Relaxed crystal structures

Hf3SiO8 (Cm), relaxed in r2SCAN:
{"group": "Cm", "cell": {"a": 7.004, "b": 6.959, "c": 6.389, "beta": 125.47}, "sites": [["Hf", "2a", 0, 0, 0], ["Hf", "4b", 0.4888, 0.2536, 0.5006], ["Si", "2a", 0.5017, 0, -0.0036], ["O", "2a", 0.6154, 0, 0.8291], ["O", "2a", 0.2113, 0, 0.8315], ["O", "4b", 0.5931, 0.2025, 0.1644], ["O", "2a", 0.3577, 0, 0.3193], ["O", "2a", 0.981, 0, 0.3261], ["O", "4b", 0.8328, 0.1898, 0.6759]]}

Hf3GeO8 (P2/c), relaxed in r2SCAN:
{"group": "P2/c", "cell": {"a": 4.955, "b": 10.329, "c": 5.03, "beta": 89.16}, "sites": [["Ge", "2e", 0, 0.1188, 0.25], ["Hf", "2e", 0, 0.6279, 0.25], ["Hf", "2f", 0.5, 0.3767, 0.25], ["Hf", "2f", 0.5, 0.8754, 0.25], ["O", "4g", 0.1959, 0.2151, 1.0259], ["O", "4g", 0.7405, 0.0359, 0.0737], ["O", "4g", 0.6899, 0.719, 0.4495], ["O", "4g", 0.2446, 0.5277, 0.5062]]}
